Relaxed surfaces of Al2InF7 (Pmc21)

Miller indices refer to the conventional cell with roughly a = 9.9 Å, b = 5.0 Å, c = 5.0 Å. A slab's termination, or an adsorbate's site, needn't be the most stable one. Unless it was free, the lattice is the bulk crystal's, which may come from another functional.

A (100) slab (8 Al, 28 F and 4 In atoms), relaxed in r2SCAN:
40
Lattice="4.9552 0 0 0 5.0836 0 0 0 34.2369" pbc="T T F"
In 1.367 3.028 7.544
F 3.333 2.642 8.662
F 1.612 5.079 8.65
F 4.786 1.1 10.105
F 0.215 3.612 10.105
Al 1.261 0.011 10.387
Al 3.714 2.543 10.39
F 2.297 1.456 10.677
F 2.674 3.995 10.716
F 4.134 2.481 12.143
F 0.829 5.03 12.139
F 2.318 1.422 13.572
F 2.642 3.963 13.575
Al 1.258 0 13.892
Al 3.702 2.541 13.893
F 4.798 1.111 14.188
F 0.161 3.654 14.186
F 1.66 0.024 15.626
F 3.299 2.565 15.627
In 3.812 0.662 17.118
In 1.143 3.204 17.119
F 1.656 0.023 18.61
F 3.295 2.566 18.611
F 0.157 3.653 20.049
F 4.794 1.112 20.051
Al 3.697 2.541 20.345
Al 1.254 5.083 20.344
F 2.313 1.421 20.662
F 2.637 3.964 20.665
F 4.126 2.488 22.098
F 0.821 5.023 22.094
F 2.281 1.453 23.521
F 2.658 3.998 23.56
Al 1.242 0.001 23.847
Al 3.695 2.553 23.85
F 4.74 1.07 24.131
F 0.17 3.642 24.132
F 1.623 0.1 25.575
F 3.343 2.537 25.587
In 3.588 0.486 26.693

A (100) slab (8 Al, 28 F and 4 In atoms), relaxed in r2SCAN with the first 20 atoms held:
40
Lattice="4.9552 0 0 0 5.0836 0 0 0 32.7454" pbc="T T F"
F 4.141 2.48 12.144
F 0.814 5.022 12.144
F 2.318 1.414 13.571
F 2.637 3.956 13.571
Al 3.7 2.536 13.894
Al 1.255 5.078 13.894
F 4.798 1.109 14.193
F 0.157 3.651 14.193
F 1.663 0.018 15.627
F 3.292 2.56 15.627
In 3.813 0.657 17.118
In 1.142 3.199 17.118
F 1.663 0.018 18.61
F 3.292 2.56 18.61
F 4.798 1.109 20.044
F 0.157 3.651 20.044
Al 3.7 2.536 20.343
Al 1.255 5.078 20.343
F 2.318 1.414 20.666
F 2.637 3.956 20.666
In 3.903 2.353 6.557
In 1.052 4.895 6.557
F 3.33 2.382 8.648
F 1.625 4.924 8.648
F 0.155 1.31 10.098
F 4.8 3.851 10.098
Al 3.712 2.429 10.398
Al 1.243 4.971 10.398
F 2.634 1.005 10.69
F 2.321 3.547 10.69
F 4.176 2.473 22.043
F 0.779 5.015 22.043
F 2.559 1.088 23.384
F 2.396 3.629 23.384
Al 3.69 2.435 23.851
Al 1.265 4.977 23.851
F 0.074 1.235 24.12
F 4.881 3.777 24.12
F 3.098 2.406 25.498
F 1.857 4.948 25.498

A (100) slab (8 Al, 28 F and 4 In atoms), relaxed in r2SCAN with the first 20 atoms held:
40
Lattice="4.9552 0 0 0 5.0836 0 0 0 32.7454" pbc="T T F"
F 4.141 2.48 12.144
F 0.814 5.022 12.144
F 2.318 1.414 13.571
F 2.637 3.956 13.571
Al 3.7 2.536 13.894
Al 1.255 5.078 13.894
F 4.798 1.109 14.193
F 0.157 3.651 14.193
F 1.663 0.018 15.627
F 3.292 2.56 15.627
In 3.813 0.657 17.118
In 1.142 3.199 17.118
F 1.663 0.018 18.61
F 3.292 2.56 18.61
F 4.798 1.109 20.044
F 0.157 3.651 20.044
Al 3.7 2.536 20.343
Al 1.255 5.078 20.343
F 2.318 1.414 20.666
F 2.637 3.956 20.666
In 1.305 0.351 6.565
In 3.65 2.893 6.565
F 3.328 2.372 8.648
F 1.627 4.914 8.648
F 0.161 1.312 10.096
F 4.794 3.854 10.096
Al 3.714 2.426 10.402
Al 1.242 4.968 10.402
F 2.639 0.999 10.688
F 2.316 3.541 10.688
F 4.165 2.473 22.044
F 0.791 5.015 22.044
F 2.59 1.05 23.41
F 2.365 3.591 23.41
Al 3.695 2.427 23.856
Al 1.26 4.968 23.856
F 0.106 1.26 24.101
F 4.849 3.802 24.101
F 3.164 2.389 25.517
F 1.791 4.931 25.517
